Relaxed structures from a DFT study of In in place of Ti at the head-to-tail 90° domain wall on (101) in tetragonal PbTiO3

They can include metastable forms and reference structures, such as a clean host or a free molecule. Learned potentials proposed many of the starting structures, and made any amorphous part.

The defect with the wall at one place (InO156Pb52Ti51, charge -1), relaxed in r2SCAN+rVV10:
260
Lattice="5.7218 7.7498 0 -5.7218 7.7498 0 2.3966 -0.0001 37.0891" pbc="T T T"
O 1.105 1.938 0.378
O -1.742 5.813 0.433
O 1.106 5.813 0.379
O 3.98 5.813 0.433
O -1.742 9.688 0.433
O 1.105 9.688 0.378
O 3.98 9.688 0.433
O 1.105 13.562 0.378
O -0.29 3.875 1.8
O -0.291 7.75 1.8
O 5.431 7.75 1.8
O -0.291 11.625 1.8
Ti -0.482 1.938 2.058
Ti -0.482 5.813 2.058
Ti -0.482 9.688 2.058
Ti -0.482 13.563 2.057
Pb 2.277 3.875 2.188
Pb -3.445 7.75 2.188
Pb 2.277 7.75 2.188
Pb 2.276 11.625 2.188
O 1.061 1.938 3.232
O -1.803 5.813 3.248
O 1.06 5.813 3.232
O 3.919 5.813 3.247
O -1.803 9.687 3.248
O 1.06 9.688 3.232
O 3.919 9.688 3.248
O 1.06 13.562 3.232
O 2.38 3.875 4.647
O -3.342 7.75 4.647
O 2.379 7.75 4.647
O 2.379 11.625 4.647
Ti -3.586 5.813 4.92
Ti 2.136 5.813 4.919
Ti -3.586 9.687 4.92
Ti 2.136 9.688 4.92
Pb -0.842 3.875 5.037
Pb -0.842 7.75 5.037
Pb 4.88 7.751 5.037
Pb -0.842 11.625 5.037
O 0.823 1.938 6.093
O -2.028 5.813 6.087
O 0.823 5.813 6.093
O 3.695 5.813 6.086
O -2.028 9.687 6.087
O 0.823 9.688 6.093
O 3.694 9.688 6.087
O 0.823 13.563 6.093
O -0.721 3.875 7.508
O -0.721 7.75 7.508
O 5 7.75 7.508
O -0.721 11.625 7.508
Ti -0.969 5.813 7.779
Ti 4.752 5.813 7.778
Ti -0.969 9.687 7.779
Ti 4.752 9.688 7.779
Pb 1.777 3.875 7.907
Pb -3.946 7.75 7.909
Pb 1.777 7.751 7.907
Pb 1.776 11.625 7.909
O 0.594 1.937 8.943
O 0.595 5.813 8.941
O 3.438 5.813 8.948
O 0.594 9.689 8.943
O 0.593 13.563 8.944
O -2.28 5.813 8.953
O -2.281 9.686 8.952
O 3.441 9.689 8.952
O 1.894 3.874 10.364
O -3.828 7.75 10.367
O 1.894 7.752 10.364
O 1.893 11.626 10.367
Ti 1.648 1.938 10.644
Ti 1.65 5.813 10.639
Ti 1.648 9.688 10.644
Ti 1.646 13.563 10.644
Pb -1.327 3.876 10.772
Pb -1.327 7.75 10.772
Pb 4.396 7.752 10.771
Pb -1.326 11.624 10.771
O 0.331 1.939 11.81
O -2.514 5.813 11.805
O 0.335 5.813 11.807
O 3.214 5.813 11.792
O -2.515 9.687 11.806
O 0.331 9.687 11.81
O 3.207 9.689 11.806
O 0.332 13.563 11.812
O -1.214 3.876 13.227
O -1.214 7.75 13.227
O 4.509 7.752 13.223
O -1.213 11.624 13.223
Ti -1.462 5.813 13.507
Ti 4.27 5.813 13.5
Ti -1.451 9.686 13.509
Ti 4.271 9.691 13.508
Pb 1.295 3.876 13.632
Pb -4.433 7.752 13.647
Pb 1.295 7.751 13.632
Pb 1.289 11.624 13.647
O 2.937 5.813 14.641
O 0.103 1.931 14.667
O -2.775 5.813 14.68
O 0.098 5.813 14.654
O -2.765 9.686 14.681
O 0.102 9.696 14.667
O 2.956 9.69 14.681
O 0.1 13.563 14.671
O 1.407 3.869 16.069
O -4.322 7.749 16.093
O 1.407 7.757 16.069
O 1.4 11.628 16.093
Ti 1.178 1.945 16.381
Ti 1.155 5.814 16.358
Ti 1.178 9.682 16.382
Ti 1.178 13.563 16.377
Pb -1.805 7.752 16.515
Pb 3.911 7.781 16.488
Pb -1.811 11.596 16.488
Pb 3.916 11.625 16.515
O 2.706 5.814 17.435
O -0.136 1.988 17.544
O -3 5.813 17.549
O -0.136 9.639 17.544
O -2.998 9.664 17.549
O 2.724 9.712 17.549
O -0.147 5.813 17.553
O -0.134 13.563 17.55
O 4.119 7.871 18.925
O -1.604 11.506 18.925
O -1.669 7.74 18.967
O 4.053 11.637 18.967
In 3.873 5.814 19.209
Ti -1.888 5.814 19.257
Ti -1.879 9.669 19.274
Ti 3.843 9.708 19.274
Pb 0.852 3.899 19.395
Pb 0.852 7.728 19.395
Pb 6.597 7.774 19.378
Pb 0.875 11.603 19.378
O -0.387 5.813 20.423
O -0.323 9.663 20.424
O 5.399 9.715 20.424
O 2.512 1.965 20.471
O 5.559 5.813 20.474
O 2.512 9.662 20.471
O 2.545 13.563 20.478
O 2.324 5.814 20.587
O 0.972 3.865 21.882
O 0.971 7.762 21.882
O 6.785 7.767 21.854
O 1.064 11.609 21.854
Ti 1.016 1.939 22.105
Ti 1.112 5.813 22.055
Ti 1.016 9.688 22.105
Ti 0.987 13.563 22.08
Pb 3.849 3.824 22.23
Pb -1.845 7.677 22.203
Pb 3.849 7.802 22.23
Pb 3.876 11.7 22.203
O 2.448 1.985 23.268
O -0.471 5.813 23.279
O 2.432 5.814 23.331
O 5.305 5.813 23.299
O 2.448 9.642 23.269
O 5.288 9.648 23.29
O -0.434 9.729 23.29
O 2.466 13.563 23.262
O 3.903 3.883 24.674
O 3.903 7.744 24.674
O -1.818 7.763 24.676
O 3.904 11.614 24.676
Ti -1.569 5.813 24.89
Ti 4.126 5.813 24.929
Ti -1.593 9.685 24.929
Ti 4.129 9.691 24.929
Pb 1.374 3.883 25.025
Pb 1.374 7.743 25.025
Pb 7.108 7.732 25.024
Pb 1.386 11.644 25.024
O 2.576 1.946 26.107
O -0.277 5.813 26.112
O 2.585 5.814 26.126
O 5.443 5.813 26.121
O -0.284 9.688 26.122
O 2.576 9.681 26.107
O 5.438 9.689 26.122
O 2.568 13.563 26.097
O 1.255 3.877 27.531
O 1.254 7.75 27.532
O 6.98 7.752 27.522
O 1.258 11.625 27.522
Ti 1.517 1.939 27.771
Ti 1.52 5.813 27.778
Ti 1.517 9.687 27.771
Ti 1.521 13.563 27.763
Pb 4.501 3.876 27.882
Pb -1.223 7.746 27.878
Pb 4.501 7.75 27.882
Pb 4.499 11.63 27.878
O 2.817 1.938 28.963
O -0.057 5.813 28.952
O 2.817 5.813 28.974
O 5.669 5.813 28.951
O -0.055 9.69 28.952
O 2.817 9.688 28.963
O 5.667 9.686 28.952
O 2.82 13.563 28.958
O 4.363 3.875 30.377
O -1.359 7.75 30.375
O 4.363 7.751 30.377
O 4.363 11.626 30.375
Ti -1.097 5.813 30.626
Ti 4.626 5.813 30.624
Ti -1.097 9.687 30.625
Ti 4.625 9.689 30.625
Pb 1.888 3.875 30.735
Pb 1.888 7.75 30.735
Pb 7.608 7.75 30.733
Pb 1.887 11.625 30.733
O 3.052 1.937 31.801
O 0.209 5.813 31.811
O 3.054 5.813 31.804
O 5.931 5.813 31.811
O 0.209 9.687 31.811
O 3.052 9.688 31.801
O 5.931 9.688 31.811
O 3.051 13.563 31.8
O 1.751 3.875 33.227
O 1.751 7.75 33.227
O 7.472 7.75 33.225
O 1.75 11.625 33.225
Ti 1.996 1.938 33.479
Ti 1.997 5.813 33.48
Ti 1.996 9.688 33.479
Ti 1.995 13.563 33.479
Pb 4.984 3.875 33.585
Pb -0.737 7.75 33.586
Pb 4.984 7.75 33.585
Pb 4.985 11.625 33.586
O 0.431 5.813 34.648
O 6.153 5.813 34.648
O 0.432 9.688 34.648
O 6.153 9.687 34.648
O 3.312 1.937 34.666
O 3.312 5.813 34.667
O 3.312 9.688 34.666
O 3.311 13.562 34.665
O 4.836 3.875 36.057
O -0.886 7.75 36.057
O 4.836 7.75 36.057
O 4.836 11.625 36.057
Ti -0.711 5.813 36.33
Ti 5.01 5.813 36.33
Ti -0.711 9.688 36.33
Ti 5.011 9.687 36.331
Pb 2.265 3.875 36.414
Pb 7.987 7.75 36.414
Pb 2.265 7.75 36.414
Pb 2.265 11.625 36.414

The defect with the wall at one place (InO156Pb52Ti51, charge -1), relaxed in r2SCAN+rVV10:
260
Lattice="5.7218 7.7498 0 -5.7218 7.7498 0 2.1353 -0.0001 37.0891" pbc="T T T"
O 1.114 1.938 0.375
O -1.733 5.813 0.429
O 1.114 5.813 0.376
O 3.989 5.813 0.429
O -1.733 9.688 0.429
O 1.114 9.688 0.375
O 3.989 9.688 0.429
O 1.114 13.563 0.375
O -0.281 3.875 1.796
O -0.281 7.75 1.796
O 5.441 7.75 1.796
O -0.281 11.625 1.796
Ti -0.474 1.938 2.051
Ti -0.474 5.813 2.051
Ti -0.474 9.688 2.051
Ti -0.474 13.563 2.051
Pb 2.284 3.875 2.181
Pb -3.438 7.75 2.182
Pb 2.284 7.75 2.181
Pb 2.283 11.625 2.182
O 1.069 1.938 3.226
O -1.794 5.813 3.243
O 1.069 5.813 3.226
O 3.928 5.813 3.242
O -1.794 9.688 3.243
O 1.069 9.688 3.226
O 3.928 9.688 3.243
O 1.069 13.563 3.226
O 2.387 3.875 4.642
O -3.335 7.75 4.642
O 2.386 7.751 4.642
O 2.387 11.626 4.642
Ti -3.582 5.813 4.913
Ti 2.14 5.813 4.913
Ti -3.581 9.688 4.913
Ti 2.14 9.688 4.913
Pb -0.837 3.876 5.029
Pb -0.837 7.75 5.029
Pb 4.884 7.751 5.029
Pb -0.837 11.625 5.029
O 0.829 1.938 6.087
O -2.022 5.813 6.081
O 0.829 5.813 6.087
O 3.7 5.813 6.08
O -2.022 9.688 6.081
O 0.829 9.688 6.087
O 3.699 9.688 6.081
O 0.829 13.563 6.088
O -0.718 3.875 7.503
O -0.718 7.751 7.503
O 5.003 7.751 7.502
O -0.719 11.626 7.502
Ti -0.969 1.938 7.773
Ti -0.969 5.813 7.772
Ti -0.969 9.688 7.773
Ti -0.97 13.563 7.772
Pb 1.776 3.875 7.9
Pb -3.946 7.75 7.901
Pb 1.776 7.752 7.9
Pb 1.775 11.626 7.902
O 0.594 1.937 8.937
O -2.28 5.813 8.947
O 0.595 5.813 8.935
O 3.439 5.813 8.942
O -2.28 9.686 8.946
O 0.594 9.689 8.937
O 3.442 9.69 8.947
O 0.593 13.563 8.939
O 1.891 3.874 10.36
O -3.832 7.75 10.362
O 1.891 7.752 10.36
O 1.89 11.626 10.362
Ti 1.641 1.938 10.638
Ti 1.643 5.813 10.633
Ti 1.641 9.689 10.638
Ti 1.639 13.563 10.638
Pb -1.334 3.876 10.766
Pb -1.334 7.751 10.766
Pb 4.389 7.753 10.765
Pb -1.333 11.624 10.765
O 0.326 1.939 11.806
O -2.52 5.813 11.799
O 0.33 5.813 11.803
O 3.208 5.813 11.787
O -2.521 9.687 11.8
O 0.326 9.688 11.806
O 3.201 9.689 11.8
O 0.327 13.563 11.809
O -1.225 3.876 13.224
O -1.225 7.751 13.224
O 4.496 7.753 13.219
O -1.226 11.624 13.219
Ti -1.478 5.813 13.501
Ti 4.253 5.813 13.495
Ti -1.468 9.686 13.504
Ti 4.254 9.691 13.504
Pb 1.279 3.875 13.628
Pb -4.449 7.752 13.644
Pb 1.279 7.752 13.628
Pb 1.273 11.625 13.644
O 2.921 5.813 14.635
O 0.086 1.93 14.665
O -2.789 5.814 14.675
O 0.083 5.813 14.651
O -2.782 9.684 14.676
O 0.086 9.697 14.665
O 2.94 9.692 14.676
O 0.081 13.563 14.672
O 1.385 3.868 16.069
O -4.342 7.748 16.093
O 1.385 7.759 16.069
O 1.379 11.629 16.093
Ti 1.149 1.945 16.379
Ti 1.127 5.813 16.355
Ti 1.149 9.682 16.379
Ti 1.146 13.563 16.378
Pb -1.831 3.878 16.51
Pb -1.831 7.748 16.51
Pb 3.887 7.772 16.49
Pb -1.835 11.604 16.49
O 2.683 5.813 17.426
O -0.159 1.982 17.545
O -3.024 5.813 17.547
O -0.159 9.644 17.545
O -3.02 9.661 17.545
O 2.701 9.716 17.545
O -0.169 5.813 17.553
O -0.161 13.563 17.553
O 4.079 7.867 18.931
O -1.643 11.509 18.931
O -1.697 3.889 18.971
O -1.696 7.737 18.97
In 3.784 5.813 19.233
Ti -1.944 5.813 19.255
Ti -1.935 9.666 19.26
Ti 3.786 9.71 19.26
Pb 0.798 3.904 19.41
Pb 0.798 7.722 19.41
Pb 6.53 7.769 19.384
Pb 0.808 11.607 19.384
O 2.472 1.952 20.45
O -0.43 5.813 20.441
O -0.366 9.662 20.44
O 2.472 9.674 20.45
O 5.356 9.714 20.441
O -0.239 13.563 20.478
O 2.489 13.563 20.459
O 2.259 5.812 20.626
O 0.917 3.856 21.897
O 0.917 7.769 21.897
O 6.705 7.759 21.867
O 0.984 11.617 21.868
Ti 0.768 1.925 22.132
Ti 0.849 5.813 22.084
Ti 0.768 9.701 22.131
Ti 0.766 13.563 22.121
Pb 3.481 3.862 22.203
Pb -2.184 7.717 22.202
Pb 3.481 7.763 22.203
Pb 3.538 11.659 22.202
O 2.297 1.961 23.267
O -0.598 5.813 23.313
O 2.265 5.813 23.34
O 5.14 5.813 23.33
O -0.586 9.717 23.33
O 2.297 9.665 23.267
O 5.136 9.658 23.33
O 2.318 13.563 23.267
O 3.681 3.881 24.691
O 3.681 7.745 24.691
O -2.033 7.759 24.686
O 3.689 11.617 24.686
Ti -1.827 5.813 24.887
Ti 3.863 5.813 24.932
Ti -1.861 9.693 24.93
Ti 3.861 9.682 24.93
Pb 1.087 3.887 25.038
Pb 1.087 7.739 25.038
Pb 6.829 7.738 25.049
Pb 1.107 11.638 25.049
O 2.326 1.939 26.113
O -0.521 5.813 26.117
O 2.337 5.813 26.134
O 5.195 5.813 26.131
O -0.536 9.692 26.131
O 2.326 9.687 26.113
O 5.186 9.684 26.131
O 2.329 13.563 26.105
O 0.999 3.876 27.53
O 0.998 7.75 27.53
O 6.724 7.751 27.524
O 1.002 11.625 27.524
Ti 1.253 1.941 27.775
Ti 1.256 5.813 27.781
Ti 1.252 9.685 27.775
Ti 1.261 13.563 27.765
Pb 4.236 3.877 27.876
Pb -1.49 7.747 27.871
Pb 4.236 7.749 27.876
Pb 4.232 11.629 27.871
O 2.558 1.938 28.964
O -0.315 5.813 28.952
O 2.556 5.813 28.976
O 5.412 5.813 28.954
O -0.312 9.69 28.954
O 2.558 9.687 28.964
O 5.41 9.686 28.954
O 2.561 13.563 28.961
O 4.104 3.875 30.379
O -1.618 7.75 30.375
O 4.104 7.751 30.379
O 4.103 11.625 30.375
Ti -1.356 5.813 30.624
Ti 4.368 5.813 30.623
Ti -1.355 9.687 30.624
Ti 4.366 9.689 30.624
Pb 1.629 3.876 30.734
Pb 1.629 7.75 30.734
Pb 7.35 7.75 30.731
Pb 1.628 11.626 30.731
O 2.793 1.937 31.8
O -0.05 5.813 31.809
O 2.795 5.813 31.803
O 5.673 5.813 31.811
O -0.05 9.687 31.811
O 2.793 9.689 31.8
O 5.672 9.689 31.811
O 2.793 13.563 31.799
O 1.495 3.875 33.226
O 1.495 7.75 33.226
O 7.216 7.75 33.224
O 1.494 11.626 33.224
Ti 1.742 1.938 33.477
Ti 1.743 5.813 33.478
Ti 1.742 9.688 33.477
Ti 1.741 13.563 33.477
Pb 4.73 3.875 33.581
Pb -0.991 7.75 33.581
Pb 4.73 7.75 33.581
Pb 4.73 11.626 33.581
O 0.177 5.813 34.646
O 5.899 5.813 34.646
O 0.177 9.688 34.646
O 5.899 9.688 34.646
O 3.058 1.937 34.663
O 3.058 5.813 34.665
O 3.057 9.688 34.663
O 3.057 13.563 34.663
O 4.583 3.875 36.055
O -1.139 7.75 36.054
O 4.582 7.75 36.055
O 4.583 11.625 36.054
Ti -0.963 5.813 36.326
Ti 4.758 5.813 36.326
Ti -0.964 9.688 36.326
Ti 4.758 9.688 36.326
Pb 2.013 3.875 36.409
Pb 7.735 7.75 36.409
Pb 2.013 7.751 36.409
Pb 2.013 11.626 36.409

The defect with the wall at one place (InO156Pb52Ti51, charge -1), relaxed in r2SCAN+rVV10:
260
Lattice="5.7218 7.7498 0 -5.7218 7.7498 0 2.6089 -0.0001 37.0891" pbc="T T T"
O 1.307 1.938 0.382
O -1.54 5.813 0.436
O 1.307 5.813 0.382
O 4.181 5.813 0.436
O -1.54 9.688 0.436
O 1.307 9.688 0.382
O 4.181 9.688 0.436
O 1.307 13.563 0.381
O -0.089 3.876 1.802
O -0.089 7.751 1.802
O 5.633 7.75 1.802
O -0.089 11.626 1.802
Ti -0.28 1.938 2.058
Ti -0.28 5.813 2.058
Ti -0.28 9.688 2.058
Ti -0.28 13.563 2.058
Pb 2.48 3.876 2.188
Pb -3.242 7.75 2.188
Pb 2.48 7.751 2.188
Pb 2.479 11.626 2.188
O 1.262 1.938 3.233
O -1.601 5.813 3.249
O 1.262 5.813 3.233
O 4.12 5.813 3.248
O -1.601 9.688 3.249
O 1.262 9.688 3.233
O 4.121 9.688 3.249
O 1.262 13.563 3.233
O 2.581 3.875 4.647
O -3.141 7.75 4.648
O 2.581 7.751 4.647
O 2.581 11.626 4.648
Ti -3.386 5.813 4.919
Ti 2.336 5.813 4.919
Ti -3.386 9.688 4.919
Ti 2.336 9.688 4.919
Pb -0.641 3.876 5.035
Pb -0.641 7.75 5.035
Pb 5.081 7.751 5.035
Pb -0.641 11.625 5.035
O 1.024 1.938 6.093
O -1.827 5.813 6.086
O 1.024 5.813 6.092
O 3.896 5.813 6.085
O -1.827 9.688 6.086
O 1.024 9.688 6.093
O 3.895 9.688 6.086
O 1.024 13.563 6.093
O -0.521 3.876 7.507
O -0.521 7.75 7.507
O 5.2 7.751 7.507
O -0.521 11.625 7.507
Ti -0.771 1.938 7.777
Ti -0.771 5.813 7.777
Ti -0.771 9.688 7.777
Ti -0.772 13.563 7.776
Pb 1.974 3.875 7.904
Pb -3.748 7.751 7.905
Pb 1.974 7.751 7.904
Pb 1.974 11.625 7.905
O 0.792 1.937 8.941
O 0.793 5.813 8.94
O 3.637 5.813 8.947
O 0.792 9.689 8.941
O 0.792 13.563 8.942
O -2.082 5.813 8.951
O -2.083 9.686 8.951
O 3.639 9.69 8.951
O 2.091 3.874 10.364
O -3.632 7.75 10.366
O 2.091 7.752 10.364
O 2.09 11.626 10.366
Ti 1.843 1.938 10.641
Ti 1.845 5.813 10.637
Ti 1.843 9.688 10.641
Ti 1.841 13.563 10.641
Pb -1.133 3.877 10.768
Pb -1.133 7.75 10.768
Pb 4.59 7.752 10.767
Pb -1.132 11.624 10.767
O 0.527 1.94 11.809
O -2.318 5.813 11.803
O 0.531 5.813 11.807
O 3.41 5.813 11.79
O -2.319 9.687 11.802
O 0.527 9.686 11.809
O 3.403 9.689 11.802
O 0.527 13.563 11.81
O -1.022 3.877 13.225
O -1.022 7.749 13.225
O 4.702 7.753 13.221
O -1.019 11.623 13.221
Ti -1.271 5.813 13.506
Ti 4.463 5.813 13.498
Ti -1.258 9.685 13.504
Ti 4.463 9.691 13.504
Pb 1.485 3.876 13.628
Pb -4.243 7.754 13.64
Pb 1.484 7.75 13.628
Pb 1.479 11.622 13.64
O 3.13 5.813 14.64
O 0.293 1.933 14.665
O -2.588 5.813 14.677
O 0.288 5.813 14.657
O -2.575 9.689 14.677
O 0.293 9.693 14.665
O 3.147 9.687 14.677
O 0.293 13.563 14.666
O 1.601 3.871 16.069
O -4.131 7.75 16.087
O 1.601 7.755 16.069
O 1.591 11.626 16.087
Ti 1.375 1.944 16.382
Ti 1.357 5.813 16.358
Ti 1.375 9.682 16.382
Ti 1.386 13.563 16.366
Pb -1.606 3.872 16.505
Pb -1.606 7.754 16.505
Pb 4.106 7.789 16.475
Pb -1.615 11.586 16.475
O 2.903 5.813 17.44
O 0.057 1.992 17.548
O -2.802 5.813 17.538
O 0.057 9.634 17.548
O -2.803 9.663 17.535
O 2.918 9.713 17.535
O 0.076 13.563 17.548
O 0.054 5.813 17.562
O -1.468 3.892 18.948
O -1.468 7.733 18.948
O 4.321 7.88 18.911
O -1.401 11.496 18.911
Ti -1.634 5.813 19.246
In 4.146 5.813 19.18
Ti -1.618 9.665 19.268
Ti 4.104 9.711 19.268
Pb 1.131 3.905 19.378
Pb 1.131 7.721 19.378
Pb 6.859 7.761 19.366
Pb 1.138 11.615 19.366
O -0.163 5.813 20.407
O -0.117 9.646 20.407
O 5.605 9.73 20.407
O 2.727 1.953 20.466
O 2.565 5.813 20.528
O 2.727 9.673 20.466
O 0.068 13.563 20.485
O 2.762 13.563 20.468
O 1.238 3.87 21.878
O 1.238 7.756 21.878
O 7.022 7.773 21.855
O 1.301 11.603 21.855
Ti 1.483 1.953 22.09
Ti 1.524 5.813 22.073
Ti 1.483 9.674 22.09
Ti 1.451 13.563 22.056
Pb -1.284 3.911 22.205
Pb -1.284 7.715 22.205
Pb 4.462 7.759 22.221
Pb -1.26 11.617 22.221
O 2.794 1.97 23.294
O -0.109 5.813 23.273
O 2.803 5.813 23.325
O 5.662 5.813 23.285
O -0.08 9.71 23.271
O 2.793 9.656 23.294
O 5.642 9.666 23.271
O 2.79 13.563 23.281
O 4.321 3.881 24.684
O 4.322 7.745 24.684
O -1.408 7.758 24.689
O 4.314 11.618 24.689
Ti -1.146 5.813 24.919
Ti 4.569 5.813 24.94
Ti -1.149 9.686 24.934
Ti 4.573 9.69 24.934
Pb 1.833 3.881 25.032
Pb -3.887 7.737 25.022
Pb 1.833 7.745 25.032
Pb 1.835 11.639 25.022
O 3.005 1.947 26.117
O 0.15 5.813 26.123
O 3.01 5.813 26.13
O 5.875 5.813 26.131
O 0.152 9.685 26.127
O 3.005 9.679 26.117
O 5.873 9.691 26.127
O 2.994 13.563 26.109
O 1.685 3.877 27.543
O 1.684 7.749 27.543
O 7.409 7.752 27.535
O 1.687 11.624 27.535
Ti 1.951 1.938 27.776
Ti 1.951 5.813 27.786
Ti 1.951 9.688 27.776
Ti 1.949 13.563 27.775
Pb -0.789 3.878 27.887
Pb -0.789 7.748 27.887
Pb 4.934 7.752 27.89
Pb -0.787 11.624 27.89
O 3.247 1.938 28.973
O 0.371 5.813 28.961
O 3.248 5.813 28.982
O 6.095 5.813 28.959
O 0.373 9.689 28.959
O 3.247 9.688 28.973
O 6.095 9.687 28.959
O 3.248 13.563 28.97
O 4.789 3.875 30.385
O -0.933 7.75 30.384
O 4.789 7.751 30.385
O 4.788 11.626 30.384
Ti -0.673 5.813 30.632
Ti 5.049 5.813 30.631
Ti -0.672 9.687 30.63
Ti 5.05 9.689 30.63
Pb 2.312 3.874 30.739
Pb -3.411 7.75 30.738
Pb 2.312 7.752 30.739
Pb 2.311 11.625 30.738
O 3.476 1.938 31.808
O 0.633 5.813 31.819
O 3.476 5.813 31.811
O 6.354 5.813 31.818
O 0.633 9.687 31.818
O 3.476 9.688 31.808
O 6.355 9.688 31.818
O 3.475 13.563 31.807
O 2.17 3.875 33.232
O 2.17 7.751 33.232
O 7.891 7.75 33.231
O 2.17 11.625 33.231
Ti 2.415 1.938 33.483
Ti 2.415 5.813 33.483
Ti 2.415 9.688 33.483
Ti 2.414 13.563 33.483
Pb -0.318 3.875 33.589
Pb -0.318 7.75 33.589
Pb 5.403 7.75 33.588
Pb -0.319 11.625 33.588
O 3.729 1.938 34.671
O 0.849 5.813 34.653
O 3.729 5.813 34.672
O 6.571 5.813 34.652
O 0.849 9.688 34.653
O 3.729 9.688 34.671
O 6.571 9.688 34.653
O 3.729 13.563 34.67
O 5.251 3.875 36.061
O -0.471 7.75 36.061
O 5.251 7.75 36.061
O 5.251 11.625 36.061
Ti -0.296 5.813 36.332
Ti 5.425 5.813 36.332
Ti -0.297 9.688 36.332
Ti 5.425 9.688 36.332
Pb 2.68 3.875 36.416
Pb -3.041 7.75 36.416
Pb 2.68 7.751 36.416
Pb 2.68 11.626 36.416
